Relaxed structures: Cmcm SnSe(010) on R-3c NaNO3(11-20)

5 cells of SnSe(010) on 2 of NaNO3(11-20), with [10-1] along [1-10-1]; the film is strained by +3.8% and −0.6% in the plane and −0.1% along its normal. The learned potential PET-MAD placed the film on the substrate, for up to three pairs of terminations. DFT then relaxed up to 6 Å on each side of the interface, with the rest of the substrate held and the rest of the film rigid, and the same atoms of each slab alone.

The interface (32 N, 32 Na, 96 O, 40 Se and 40 Sn atoms), relaxed in r2SCAN+rVV10:
240
Lattice="6.0618 0 0 -2.3005 15.3042 0 0 0 56" pbc="T T F"
O 2.296 5.732 6.616
O -1.885 13.384 6.616
O 1.5 1.404 6.959
O 3.38 9.056 6.959
O -0.156 2.778 7.056
O 1.725 10.43 7.056
N 0.65 2.022 7.624
N 2.531 9.675 7.624
Na 3.954 3.785 7.717
Na -0.227 11.437 7.717
Na 3.179 0.076 7.797
N 1.8 5.742 7.758
Na -1.003 7.728 7.797
N 3.681 13.394 7.758
O 1.034 6.685 8.146
O 2.915 14.337 8.146
O 2.064 4.812 8.576
O 3.945 12.464 8.576
O 0.615 1.895 8.888
O 2.496 9.547 8.888
O 3.649 1.929 9.04
O -0.532 9.581 9.04
O 5.008 4.819 9.558
O 3.985 6.721 9.567
O 0.826 12.471 9.558
O -0.196 14.373 9.567
Na 0.031 0.005 10.194
N 4.484 5.752 10.188
Na 1.912 7.658 10.194
N 0.303 13.404 10.188
N 3.575 1.906 10.29
Na 0.953 3.78 10.27
N -0.606 9.558 10.29
Na 2.833 11.432 10.27
O 4.067 0.94 10.919
O 3.03 2.841 10.901
O -0.114 8.592 10.919
O -1.151 10.493 10.901
O 4.452 5.738 11.438
O 0.271 13.39 11.438
O 1.415 5.738 11.546
O 3.295 13.39 11.546
O 0.993 0.957 12.161
O -0.052 2.869 12.161
O 2.873 8.609 12.161
O 1.828 10.521 12.161
Na 3.031 0 12.79
N 0.47 1.913 12.79
Na 3.971 3.826 12.79
N 1.41 5.739 12.79
Na -1.15 7.652 12.79
N 2.351 9.565 12.79
Na -0.21 11.478 12.79
N 3.291 13.391 12.79
O 1.933 4.783 13.419
O 0.888 6.695 13.419
O 3.814 12.435 13.419
O 2.769 14.347 13.419
O 0.47 1.913 14.049
O 3.501 1.913 14.049
O -0.68 9.565 14.049
O 2.351 9.565 14.049
O 4.964 4.783 14.678
O 3.919 6.695 14.678
O 0.783 12.435 14.678
O -0.262 14.347 14.678
Na 0 0 15.308
N 3.501 1.913 15.308
Na 0.94 3.826 15.308
N 4.441 5.739 15.308
Na 1.881 7.652 15.308
N -0.68 9.565 15.308
Na 2.821 11.478 15.308
N 0.26 13.391 15.308
O 4.024 0.957 15.937
O 2.979 2.869 15.937
O -0.158 8.609 15.937
O -1.203 10.521 15.937
O 1.41 5.739 16.567
O 4.441 5.739 16.566
O 0.26 13.391 16.566
O 3.291 13.391 16.567
O 0.993 0.957 17.196
O -0.052 2.869 17.196
O 2.873 8.609 17.196
O 1.828 10.521 17.196
Na 3.031 0 17.825
N 0.47 1.913 17.825
Na 3.971 3.826 17.825
N 1.41 5.739 17.825
Na -1.15 7.652 17.825
N 2.351 9.565 17.825
Na -0.21 11.478 17.825
N 3.291 13.391 17.825
O 1.933 4.783 18.454
O 0.888 6.695 18.454
O 3.814 12.435 18.454
O 2.769 14.347 18.454
O 0.47 1.913 19.083
O 3.501 1.913 19.084
O -0.68 9.565 19.084
O 2.351 9.565 19.083
O 4.964 4.783 19.713
O 3.919 6.695 19.713
O 0.783 12.435 19.713
O -0.262 14.347 19.713
Na 0 0 20.342
N 3.501 1.913 20.342
Na 0.94 3.826 20.342
N 4.441 5.739 20.342
Na 1.881 7.652 20.342
N -0.68 9.565 20.342
Na 2.821 11.478 20.342
N 0.26 13.391 20.342
O 4.023 0.964 20.967
O 2.98 2.862 20.967
O -0.169 8.609 20.963
O -1.186 10.524 20.966
O 1.476 5.7 21.583
O 4.461 5.746 21.592
O 0.255 13.385 21.592
O 3.27 13.398 21.634
O 2.914 8.635 22.136
O 1.861 10.527 22.224
O 0.963 0.954 22.286
O -0.013 2.889 22.298
N 1.45 5.819 22.822
N 2.439 9.582 22.808
N 0.477 1.917 22.918
Na 3.94 3.828 22.887
Na -1.162 7.772 22.899
Na -0.154 11.415 22.891
N 3.291 13.327 22.883
Na 0.772 15.296 22.883
O 0.929 6.833 23.34
O 3.828 12.343 23.445
O 1.955 4.938 23.553
O 2.776 14.238 23.571
O 2.554 9.573 24.046
O 3.555 1.895 24.118
O 0.488 1.911 24.168
O -0.478 9.546 24.247
O 4.873 4.794 24.8
O -0.195 14.399 24.788
O 4.246 6.871 25.053
O 0.522 12.355 25.065
N 5.062 5.942 25.275
Na 1.956 7.622 25.341
N -0.31 13.263 25.314
N 3.494 1.91 25.377
Na 0.9 3.891 25.38
Na -2.286 15.277 25.435
N -0.416 9.653 25.505
Na 2.854 11.423 25.507
O 2.744 2.731 25.945
O 0.023 6.15 25.966
O 4.173 1.112 26.051
O 0.644 9.377 26.102
O -1.275 13.055 26.079
O -1.408 10.04 26.152
Sn -0.076 11.139 28.637
Sn 3.19 8.127 28.722
Sn 2.866 2.03 28.844
Sn 3.225 14.283 28.767
Se -0.087 2.274 28.909
Sn -0.09 5.101 28.869
Se 3.142 5.321 28.911
Se 3.22 11.484 28.883
Se 0.443 14.513 28.941
Se -0.131 8.351 29.055
Se 2.915 8.386 31.384
Se 0.17 11.43 31.391
Se 3.451 14.493 31.429
Se 0.077 5.307 31.546
Sn -0.275 2.009 31.629
Se 2.949 2.264 31.577
Sn 2.929 5.054 31.649
Sn 2.949 11.19 31.597
Sn 0.197 14.211 31.635
Sn 0.104 8.152 31.734
Sn 1.127 0.528 34.63
Sn 4.304 3.589 34.63
Sn 1.419 6.65 34.63
Sn 4.596 9.711 34.63
Sn 1.711 12.771 34.63
Se 4.332 0.739 34.871
Se 1.447 3.799 34.871
Se 4.624 6.86 34.871
Se 1.739 9.921 34.871
Se -1.146 12.982 34.871
Se 1.308 0.73 37.325
Se 4.485 3.791 37.325
Se 1.6 6.852 37.325
Se -1.285 9.913 37.325
Se 1.892 12.973 37.325
Sn 4.162 0.52 37.565
Sn 1.277 3.581 37.565
Sn 4.454 6.641 37.565
Sn 1.569 9.702 37.565
Sn -1.315 12.763 37.565
Sn 2.716 2.058 40.493
Sn -0.169 5.119 40.493
Sn 3.008 8.18 40.493
Sn 0.123 11.241 40.493
Sn 3.3 14.302 40.493
Se -0.142 2.269 40.734
Se 3.035 5.33 40.734
Se 0.15 8.391 40.734
Se 3.327 11.451 40.734
Se 0.442 14.512 40.734
Se 2.896 2.26 43.188
Se 0.011 5.321 43.188
Se 3.188 8.382 43.188
Se 0.303 11.443 43.188
Se 3.48 14.504 43.188
Sn 5.751 2.05 43.428
Sn 2.866 5.111 43.428
Sn -0.019 8.172 43.428
Sn 3.158 11.233 43.428
Sn 0.273 14.294 43.428
Sn 1.063 0.467 46.418
Sn 4.24 3.527 46.418
Sn 1.355 6.588 46.418
Sn 4.533 9.649 46.418
Sn 1.648 12.71 46.418
Se 4.316 0.71 46.656
Se 1.431 3.771 46.656
Se 4.608 6.832 46.656
Se 1.723 9.893 46.656
Se -1.162 12.954 46.656
Se 1.298 0.736 49.103
Se 4.475 3.797 49.103
Se 1.59 6.858 49.103
Se -1.295 9.918 49.103
Se 1.882 12.979 49.103
Sn 4.107 0.488 49.352
Sn 1.222 3.548 49.352
Sn 4.399 6.609 49.352
Sn 1.514 9.67 49.352
Sn -1.37 12.731 49.352

The slab of R-3c NaNO3(11-20) alone (32 N, 32 Na and 96 O atoms), relaxed in r2SCAN+rVV10:
160
Lattice="6.0618 0 0 -2.3005 15.3042 0 0 0 33.6" pbc="T T F"
O 2.296 5.732 7.001
O -1.885 13.384 7.001
O 1.5 1.404 7.344
O 3.38 9.056 7.344
O -0.156 2.778 7.441
O 1.725 10.43 7.441
N 0.65 2.022 8.009
N 2.531 9.675 8.009
Na 3.954 3.785 8.102
N 1.8 5.742 8.143
Na -0.227 11.437 8.102
N 3.681 13.394 8.143
Na 3.179 0.076 8.182
Na -1.003 7.728 8.182
O 1.034 6.685 8.531
O 2.915 14.337 8.531
O 2.064 4.812 8.962
O 3.945 12.464 8.962
O 0.615 1.895 9.273
O 2.496 9.547 9.273
O 3.649 1.929 9.425
O -0.532 9.581 9.425
O 5.008 4.819 9.943
O 0.826 12.471 9.943
O 3.985 6.721 9.952
O -0.196 14.373 9.952
Na 0.031 0.005 10.58
N 4.484 5.752 10.573
Na 1.912 7.658 10.58
N 0.303 13.404 10.573
N 3.575 1.906 10.676
Na 0.953 3.78 10.655
N -0.606 9.558 10.676
Na 2.833 11.432 10.655
O 4.067 0.94 11.305
O 3.03 2.841 11.287
O -0.114 8.592 11.305
O -1.151 10.493 11.287
O 4.452 5.738 11.823
O 0.271 13.39 11.823
O 1.415 5.738 11.932
O 3.295 13.39 11.932
O 0.993 0.957 12.547
O -0.052 2.869 12.547
O 2.873 8.609 12.547
O 1.828 10.521 12.547
Na 3.031 0 13.176
N 0.47 1.913 13.176
Na 3.971 3.826 13.176
N 1.41 5.739 13.176
Na -1.15 7.652 13.176
N 2.351 9.565 13.176
Na -0.21 11.478 13.176
N 3.291 13.391 13.176
O 1.933 4.783 13.805
O 0.888 6.695 13.805
O 3.814 12.435 13.805
O 2.769 14.347 13.805
O 0.47 1.913 14.434
O 3.501 1.913 14.435
O -0.68 9.565 14.435
O 2.351 9.565 14.434
O 4.964 4.783 15.064
O 3.919 6.695 15.064
O 0.783 12.435 15.064
O -0.262 14.347 15.064
Na 0 0 15.693
N 3.501 1.913 15.693
Na 0.94 3.826 15.693
N 4.441 5.739 15.693
Na 1.881 7.652 15.693
N -0.68 9.565 15.693
Na 2.821 11.478 15.693
N 0.26 13.391 15.693
O 4.024 0.957 16.322
O 2.979 2.869 16.322
O -0.158 8.609 16.322
O -1.203 10.521 16.322
O 1.41 5.739 16.952
O 4.441 5.739 16.951
O 0.26 13.391 16.951
O 3.291 13.391 16.952
O 0.993 0.957 17.581
O -0.052 2.869 17.581
O 2.873 8.609 17.581
O 1.828 10.521 17.581
Na 3.031 0 18.21
N 0.47 1.913 18.21
Na 3.971 3.826 18.21
N 1.41 5.739 18.21
Na -1.15 7.652 18.21
N 2.351 9.565 18.21
Na -0.21 11.478 18.21
N 3.291 13.391 18.21
O 1.933 4.783 18.839
O 0.888 6.695 18.839
O 3.814 12.435 18.839
O 2.769 14.347 18.839
O 0.47 1.913 19.468
O 3.501 1.913 19.469
O -0.68 9.565 19.469
O 2.351 9.565 19.468
O 4.964 4.783 20.098
O 3.919 6.695 20.098
O 0.783 12.435 20.098
O -0.262 14.347 20.098
Na 0 0 20.727
N 3.501 1.913 20.727
Na 0.94 3.826 20.727
N 4.441 5.739 20.727
Na 1.881 7.652 20.727
N -0.68 9.565 20.727
Na 2.821 11.478 20.727
N 0.26 13.391 20.727
O 4.017 0.964 21.353
O 2.99 2.869 21.351
O -0.165 8.617 21.357
O -1.19 10.524 21.351
O 1.49 5.689 21.979
O 4.461 5.752 21.978
O 3.373 13.328 21.999
O 0.278 13.403 21.978
O 1.034 0.971 22.532
O 2.939 8.639 22.473
O 0.035 2.894 22.707
O 1.911 10.533 22.695
N 0.582 1.903 23.238
N 1.471 5.808 23.219
N 2.502 9.558 23.204
N 3.344 13.437 23.241
Na 3.038 0.113 23.327
Na 3.981 3.816 23.275
Na -1.147 7.788 23.339
Na -0.208 11.46 23.263
O 0.945 6.82 23.741
O 2.812 14.445 23.766
O 1.993 4.937 23.95
O 3.856 12.553 23.964
O 2.681 9.488 24.437
O 0.7 1.837 24.479
O 3.749 1.933 24.644
O -0.311 9.559 24.683
O 4.991 4.796 25.138
O 0.81 12.444 25.084
O 4.345 6.841 25.49
O 0.156 14.481 25.517
N 5.152 5.905 25.703
Na 1.845 7.655 25.733
N 0.957 13.531 25.697
Na 0.963 3.774 25.757
Na 2.786 11.364 25.802
Na 3.772 15.211 25.756
N 3.798 2.127 25.898
N -0.283 9.868 25.914
O 2.922 2.823 26.439
O -1.209 10.523 26.413
O 0.081 6.066 26.451
O 1.927 13.658 26.474
O 4.725 1.634 26.566
O 0.705 9.535 26.607

The strained slab of Cmcm SnSe(010) alone (40 Se and 40 Sn atoms), relaxed in r2SCAN+rVV10:
80
Lattice="6.0618 0 0 -2.3005 15.3042 0 0 0 34.56" pbc="T T F"
Sn 2.999 2.068 6.996
Sn 0.222 5.117 7.004
Sn 3.19 8.163 6.995
Sn 0.443 11.252 7.016
Sn 3.421 14.272 6.98
Se 0.2 2.328 7.225
Se 3.074 5.367 7.247
Se 0.412 8.463 7.238
Se 3.311 11.486 7.236
Se 0.652 14.578 7.248
Se 3.208 2.314 9.68
Se 0.045 5.357 9.686
Se 3.425 8.447 9.677
Se 0.286 11.48 9.699
Se 3.67 14.563 9.659
Sn -0.042 2.062 9.916
Sn 3.267 5.115 9.941
Sn 0.154 8.169 9.929
Sn 3.495 11.248 9.931
Sn 0.39 14.286 9.935
Sn 1.262 0.528 12.899
Sn 4.439 3.589 12.899
Sn 1.554 6.65 12.899
Sn -1.331 9.711 12.899
Sn 1.846 12.772 12.899
Se 4.466 0.739 13.14
Se 1.581 3.8 13.14
Se 4.759 6.86 13.14
Se 1.874 9.921 13.14
Se -1.011 12.982 13.14
Se 1.442 0.73 15.594
Se 4.62 3.791 15.594
Se 1.735 6.852 15.594
Se -1.15 9.913 15.594
Se 2.027 12.974 15.594
Sn 4.297 0.52 15.833
Sn 1.412 3.581 15.833
Sn 4.589 6.642 15.833
Sn 1.704 9.703 15.833
Sn -1.181 12.763 15.833
Sn 2.851 2.059 18.762
Sn -0.034 5.119 18.762
Sn 3.143 8.18 18.762
Sn 0.258 11.241 18.762
Sn 3.435 14.302 18.762
Se -0.007 2.269 19.003
Se 3.17 5.33 19.003
Se 0.285 8.391 19.003
Se 3.462 11.452 19.003
Se 0.577 14.512 19.003
Se 3.031 2.261 21.457
Se 0.146 5.321 21.457
Se 3.323 8.382 21.457
Se 0.438 11.443 21.457
Se 3.615 14.504 21.457
Sn -0.176 2.05 21.696
Sn 3.001 5.111 21.696
Sn 0.116 8.172 21.696
Sn 3.293 11.233 21.696
Sn 0.408 14.294 21.696
Sn 1.198 0.467 24.687
Sn 4.375 3.528 24.687
Sn 1.49 6.588 24.687
Sn -1.394 9.649 24.687
Sn 1.783 12.71 24.687
Se 4.45 0.711 24.925
Se 1.566 3.771 24.925
Se 4.743 6.832 24.925
Se 1.858 9.893 24.925
Se -1.027 12.954 24.925
Se 1.433 0.736 27.371
Se 4.61 3.797 27.371
Se 1.725 6.858 27.371
Se -1.16 9.919 27.371
Se 2.017 12.979 27.371
Sn 4.242 0.488 27.621
Sn 1.357 3.548 27.621
Sn 4.534 6.609 27.621
Sn 1.649 9.67 27.621
Sn -1.236 12.731 27.621
